Relaxed surfaces of FeMn5N2 (Cmmm)

Miller indices refer to the conventional cell with roughly a = 4.0 Å, b = 11.6 Å, c = 4.0 Å. A slab's termination, or an adsorbate's site, needn't be the most stable one. Unless it was free, the lattice is the bulk crystal's, which may come from another functional.

A (010) slab (2 Fe, 10 Mn and 4 N atoms), relaxed in RPBE:
16
Lattice="3.8992 0 0 0 3.9406 0 0 0 24.0191" pbc="T T F"
N 1.95 1.97 7.115
Mn 1.95 0 7.372
Mn 0 1.97 7.37
Fe 0 0 9.129
Mn 1.95 1.97 9.094
Mn 1.95 0 10.88
Mn 0 1.97 10.959
N 1.95 1.97 11.035
N 1.95 0 12.984
Mn 0 0 13.059
Mn 1.95 1.97 13.137
Mn 1.95 0 14.924
Fe 0 1.97 14.89
Mn 0 0 16.65
Mn 1.95 1.97 16.647
N 1.95 0 16.904

A (010) slab with H added as an adsorbate (8 Fe, 1 H, 40 Mn and 16 N atoms, net moment 1.5 μB), relaxed in RPBE with the first 32 atoms held:
65
Lattice="0 7.8812 0 -7.7984 -3.9406 0 0 0 24.0191" pbc="T T F"
N -5.849 -1.97 5.865
N -5.849 1.97 5.865
N -1.95 1.97 5.865
N -1.95 5.911 5.865
Mn -3.899 -1.97 6.12
Mn -5.849 0 6.122
Mn -1.95 0 6.122
Mn -3.899 1.97 6.12
Mn 0 1.97 6.12
Mn -5.849 3.941 6.122
Mn -1.95 3.941 6.122
Mn 0 5.911 6.12
Mn -5.849 -1.97 7.844
Mn -5.849 1.97 7.844
Mn -1.95 1.97 7.844
Mn -1.95 5.911 7.844
Fe -3.899 0 7.879
Fe 0 0 7.879
Fe -3.899 3.941 7.879
Fe 0 3.941 7.879
Mn -5.849 0 9.63
Mn -1.95 0 9.63
Mn -5.849 3.941 9.63
Mn -1.95 3.941 9.63
Mn -3.899 -1.97 9.709
Mn -3.899 1.97 9.709
Mn 0 1.97 9.709
Mn 0 5.911 9.709
N -5.849 -1.97 9.785
N -5.849 1.97 9.785
N -1.95 1.97 9.785
N -1.95 5.911 9.785
N -5.848 0.004 11.732
N -1.95 0.003 11.732
N -5.848 3.944 11.732
N -1.95 3.944 11.732
Mn -3.899 0.003 11.802
Mn 0 0 11.832
Mn -3.899 3.944 11.802
Mn 0 3.948 11.832
Mn -5.853 -1.967 11.901
Mn -5.846 1.974 11.883
Mn -1.945 1.974 11.901
Mn -1.952 5.914 11.883
Fe -3.896 -1.967 13.65
Mn -5.837 0.018 13.673
Mn -1.961 -0.012 13.673
Fe -3.902 1.974 13.65
Fe 0 1.975 13.687
Mn -5.837 3.929 13.673
Mn -1.961 3.959 13.673
Fe 0 5.915 13.665
Mn -5.836 -1.967 15.366
Mn -3.899 0.003 15.41
Mn 0 0.002 15.376
Mn -5.866 1.974 15.411
Mn -1.963 1.974 15.366
Mn -3.899 3.944 15.41
Mn 0 3.947 15.376
Mn -1.933 5.914 15.411
H 0 1.975 15.495
N -5.845 0.007 15.651
N -1.954 0 15.651
N -5.845 3.94 15.651
N -1.954 3.947 15.651

A (010) slab with N added as an adsorbate (8 Fe, 40 Mn and 17 N atoms, net moment 5.3 μB), relaxed in RPBE with the first 32 atoms held:
65
Lattice="0 7.8812 0 -7.7984 -3.9406 0 0 0 24.0191" pbc="T T F"
N -5.849 -1.97 5.865
N -5.849 1.97 5.865
N -1.95 1.97 5.865
N -1.95 5.911 5.865
Mn -3.899 -1.97 6.12
Mn -5.849 0 6.122
Mn -1.95 0 6.122
Mn -3.899 1.97 6.12
Mn 0 1.97 6.12
Mn -5.849 3.941 6.122
Mn -1.95 3.941 6.122
Mn 0 5.911 6.12
Mn -5.849 -1.97 7.844
Mn -5.849 1.97 7.844
Mn -1.95 1.97 7.844
Mn -1.95 5.911 7.844
Fe -3.899 0 7.879
Fe 0 0 7.879
Fe -3.899 3.941 7.879
Fe 0 3.941 7.879
Mn -5.849 0 9.63
Mn -1.95 0 9.63
Mn -5.849 3.941 9.63
Mn -1.95 3.941 9.63
Mn -3.899 -1.97 9.709
Mn -3.899 1.97 9.709
Mn 0 1.97 9.709
Mn 0 5.911 9.709
N -5.849 -1.97 9.785
N -5.849 1.97 9.785
N -1.95 1.97 9.785
N -1.95 5.911 9.785
N -5.852 0.005 11.716
N -1.946 0.005 11.716
N -5.852 3.936 11.716
N -1.946 3.936 11.716
Mn -3.899 -0.018 11.819
Mn 0 0 11.824
Mn 0 3.941 11.824
Mn -3.899 3.958 11.819
Mn -5.831 -1.97 11.885
Mn -5.819 1.97 11.899
Mn -1.979 1.97 11.899
Mn -1.968 5.911 11.885
Fe -7.79 -1.97 13.637
Fe -3.899 -1.97 13.561
Mn -5.822 -0.025 13.65
Mn -1.977 -0.025 13.65
Mn -5.822 3.965 13.65
Mn -1.977 3.965 13.65
Fe -0.009 5.911 13.637
Fe -3.899 1.97 13.664
Mn 0 0 15.313
Mn -5.824 1.97 15.308
Mn -1.975 1.97 15.308
Mn 0 3.941 15.313
Mn -5.832 -1.97 15.391
Mn -3.899 -0.038 15.395
Mn -3.899 3.978 15.395
Mn -1.967 5.911 15.391
N -3.899 -1.97 15.453
N -5.893 0.051 15.616
N -1.906 0.051 15.616
N -5.893 3.889 15.616
N -1.906 3.889 15.616

A (010) slab (8 Fe, 40 Mn and 16 N atoms), relaxed in RPBE with the first 32 atoms held:
64
Lattice="0 7.8812 0 -7.7984 -3.9406 0 0 0 24.0191" pbc="T T F"
N -5.849 -1.97 5.865
N -5.849 1.97 5.865
N -1.95 1.97 5.865
N -1.95 5.911 5.865
Mn -3.899 -1.97 6.12
Mn -5.849 0 6.122
Mn -1.95 0 6.122
Mn -3.899 1.97 6.12
Mn 0 1.97 6.12
Mn -5.849 3.941 6.122
Mn -1.95 3.941 6.122
Mn 0 5.911 6.12
Mn -5.849 -1.97 7.844
Mn -5.849 1.97 7.844
Mn -1.95 1.97 7.844
Mn -1.95 5.911 7.844
Fe -3.899 0 7.879
Fe 0 0 7.879
Fe -3.899 3.941 7.879
Fe 0 3.941 7.879
Mn -5.849 0 9.63
Mn -1.95 0 9.63
Mn -5.849 3.941 9.63
Mn -1.95 3.941 9.63
Mn -3.899 -1.97 9.709
Mn -3.899 1.97 9.709
Mn 0 1.97 9.709
Mn 0 5.911 9.709
N -5.849 -1.97 9.785
N -5.849 1.97 9.785
N -1.95 1.97 9.785
N -1.95 5.911 9.785
N -5.849 0 11.733
N -1.949 0 11.733
N -5.849 3.941 11.733
N -1.949 3.941 11.733
Mn -3.899 -0.003 11.807
Mn 0 0 11.809
Mn -3.899 3.944 11.807
Mn 0 3.941 11.809
Mn -5.847 -1.97 11.886
Mn -5.844 1.97 11.887
Mn -1.955 1.97 11.887
Mn -1.952 5.911 11.886
Fe -3.899 -1.97 13.64
Fe -3.899 1.97 13.643
Fe 0 1.97 13.639
Fe 0 5.911 13.639
Mn -5.849 -0.002 13.673
Mn -1.95 -0.002 13.673
Mn -5.849 3.942 13.673
Mn -1.95 3.942 13.673
Mn -5.848 -1.97 15.398
Mn -3.899 -0.001 15.402
Mn 0 0 15.398
Mn -5.848 1.97 15.392
Mn -1.951 1.97 15.392
Mn -3.899 3.941 15.402
Mn 0 3.941 15.398
Mn -1.95 5.911 15.398
N -5.849 0.001 15.653
N -1.949 0.001 15.653
N -5.849 3.94 15.653
N -1.949 3.94 15.653
